Relaxed structures: I41md NbP(001) on Pnma YF3(010)

8 cells of NbP(001) on 3 of YF3(010), with [010] along [100]; the film is strained by −2.4% and −4.5% in the plane and +3.2% along its normal. The learned potential PET-MAD placed the film on the substrate, for up to three pairs of terminations. DFT then relaxed up to 6 Å on each side of the interface, with the rest of the substrate held and the rest of the film rigid, and the same atoms of each slab alone.

The strained slab of I41md NbP(001) alone (40 Nb and 40 P atoms), relaxed in r2SCAN+rVV10:
80
Lattice="0 6.3697 0 -13.0189 0 0 0 0 25.6" pbc="T T F"
Nb -12.995 2.268 6.423
Nb -9.741 2.268 6.423
Nb -6.485 2.266 6.423
Nb -3.231 2.268 6.423
Nb -12.996 5.452 6.423
Nb -9.74 5.452 6.423
Nb -6.486 5.453 6.423
Nb -3.23 5.452 6.423
P -11.368 0.675 7.339
P -8.114 0.675 7.339
P -4.858 0.675 7.339
P -1.604 0.675 7.339
P -11.368 3.86 7.339
P -8.112 3.86 7.339
P -4.859 3.86 7.339
P -1.604 3.86 7.34
Nb -11.367 2.268 9.277
Nb -8.112 2.268 9.277
Nb -4.857 2.268 9.277
Nb -1.603 2.268 9.278
Nb -11.367 5.452 9.277
Nb -8.112 5.452 9.277
Nb -4.857 5.452 9.277
Nb -1.603 5.452 9.278
P -12.994 0.675 10.303
P -9.739 0.675 10.303
P -6.484 0.675 10.303
P -3.23 0.675 10.303
P -12.994 3.86 10.303
P -9.739 3.86 10.303
P -6.484 3.86 10.303
P -3.23 3.86 10.303
Nb -11.366 0.675 12.218
Nb -8.112 0.675 12.218
Nb -4.857 0.675 12.218
Nb -1.602 0.675 12.218
Nb -11.366 3.86 12.218
Nb -8.112 3.86 12.218
Nb -4.857 3.86 12.218
Nb -1.602 3.86 12.218
P -12.992 2.269 13.227
P -9.738 2.269 13.227
P -6.483 2.269 13.227
P -3.228 2.269 13.227
P -12.992 5.454 13.227
P -9.738 5.454 13.227
P -6.483 5.454 13.227
P -3.228 5.454 13.227
Nb -12.99 0.675 15.148
Nb -9.736 0.675 15.148
Nb -6.481 0.675 15.148
Nb -3.226 0.675 15.148
Nb -12.99 3.86 15.148
Nb -9.736 3.86 15.148
Nb -6.481 3.86 15.148
Nb -3.226 3.86 15.148
P -11.364 2.266 16.172
P -8.11 2.266 16.172
P -4.855 2.266 16.172
P -1.6 2.266 16.172
P -11.364 5.451 16.172
P -8.11 5.451 16.172
P -4.855 5.451 16.172
P -1.6 5.451 16.172
Nb -12.988 2.264 18.115
Nb -9.733 2.264 18.115
Nb -6.478 2.264 18.115
Nb -3.223 2.264 18.115
Nb -12.988 5.449 18.115
Nb -9.733 5.449 18.115
Nb -6.478 5.449 18.115
Nb -3.223 5.449 18.115
P -11.363 0.673 19.094
P -8.108 0.673 19.094
P -4.853 0.673 19.094
P -1.598 0.673 19.094
P -11.363 3.857 19.094
P -8.108 3.857 19.094
P -4.853 3.857 19.094
P -1.598 3.857 19.094
